Relaxed structures from a DFT study of the aqueous cleavage of the Si-O bond of SiF3-OSO2OH (a cluster model of SiO2 in sulfuric acid) by F⁻; 3 further explicit waters

They can include metastable forms and fragments. Learned potentials proposed many of the starting structures.

The reactants' complex (4 F, 7 H, 7 O, 1 S and 1 Si atoms, charge -1, singlet), relaxed in B3LYP-D4 in a continuum of water:
20
pbc="F F F"
O 0.217 -0.597 2.24
S 1.474 -0.093 1.721
O 2.458 0.235 2.721
O 1.988 -0.822 0.571
O 1.049 1.38 1.085
Si 1.223 1.928 -0.42
F 0.856 3.461 -0.457
F 2.73 1.822 -0.901
F 0.364 1.149 -1.49
F -1.757 2.337 0.227
O -2.146 0.038 0.879
O 0.577 -2.233 -1.4
O -2.049 -1.502 -1.323
H 1.057 -1.767 -0.683
H -1.93 1.372 0.499
H -2.13 -0.53 0.059
H -1.36 -0.239 1.398
H 0.699 -3.176 -1.213
H -1.099 -1.777 -1.389
H -2.219 -0.984 -2.125

The products' complex (4 F, 7 H, 7 O, 1 S and 1 Si atoms, charge -1, singlet), relaxed in B3LYP-D4 in a continuum of water:
20
pbc="F F F"
O -1.941 0.849 1.883
S -1.025 1.995 1.78
O -1.526 3.203 2.388
O -0.531 2.163 0.41
O 0.252 1.618 2.67
Si 0.389 -1.573 -0.037
F 0.832 -0.6 1.283
F -0.267 -2.411 -1.322
F 0.543 -2.951 0.885
F 1.941 -1.639 -0.63
O 1.596 0.567 -3.028
O -1.38 -1.369 0.601
O 0.083 -0.018 -0.997
H 0.646 0.788 2.309
H -1.625 -0.531 1.104
H 0.688 0.185 -1.784
H -0.096 0.827 -0.499
H -2.075 -1.53 -0.06
H 2.371 -0.015 -3.088
H 1.125 0.441 -3.868

An intermediate (4 F, 7 H, 7 O, 1 S and 1 Si atoms, charge -1, singlet), relaxed in B3LYP-D4 in a continuum of water:
20
pbc="F F F"
O -1.284 2.91 -0.797
S -1.14 1.634 -0.121
O -1.22 1.796 1.351
O -2.098 0.613 -0.59
O 0.272 1.062 -0.364
Si 1.04 0.172 -1.735
F 1.643 -0.846 -2.921
F 0.082 0.975 -2.85
F 2.274 1.281 -1.848
F 1.871 -0.716 -0.546
O -0.782 -0.203 2.834
O -0.392 -1.105 -1.53
O 1.02 -1.591 1.831
H -1.59 -0.745 2.883
H -1.223 -0.637 -1.221
H 1.318 -1.242 0.958
H 1.807 -1.589 2.399
H -0.611 -1.583 -2.347
H -0.008 -0.794 2.397
H -0.979 0.609 2.215

An intermediate (4 F, 7 H, 7 O, 1 S and 1 Si atoms, charge -1, singlet), relaxed in B3LYP-D4 in a continuum of water:
20
pbc="F F F"
O -0.916 1.392 -1.538
S 0.539 1.219 -1.539
O 0.967 0.026 -2.27
O 1.268 2.413 -1.916
O 0.921 0.859 -0.033
Si 0.546 1.546 1.46
F 0.343 3.079 0.842
F 1.763 2.061 2.408
F -0.984 1.55 2.017
F 0.74 -0.019 2.136
O 0.981 -2.437 -1.107
O -2.371 -0.611 -0.321
O -0.546 -1.939 0.842
H -1.91 0.135 -0.777
H -1.326 -1.408 0.4
H 1.032 -1.557 -1.557
H 1.888 -2.64 -0.828
H -2.982 -0.193 0.305
H 0.106 -2.188 0.064
H -0.058 -1.288 1.411

An intermediate (4 F, 7 H, 7 O, 1 S and 1 Si atoms, charge -1, singlet), relaxed in B3LYP-D4 in a continuum of water:
20
pbc="F F F"
O -1.755 2.959 -1.268
S -1.154 1.704 -0.894
O 0.408 1.897 -1.015
O -1.524 0.581 -1.743
O -1.387 1.409 0.552
Si -0.564 0.18 1.852
F -0.991 -1.071 0.826
F 0.12 -0.846 2.986
F -0.129 1.564 2.703
F -2.072 0.165 2.58
O 1.788 -1.587 -0.451
O 0.982 0.318 0.925
O 0.218 -1.452 -2.416
H -0.435 -0.747 -2.191
H 0.833 1.298 -0.307
H 1.461 -0.805 0.193
H -0.304 -2.261 -2.535
H 1.693 0.713 1.455
H 1.136 -1.585 -1.272
H 1.675 -2.433 0.019
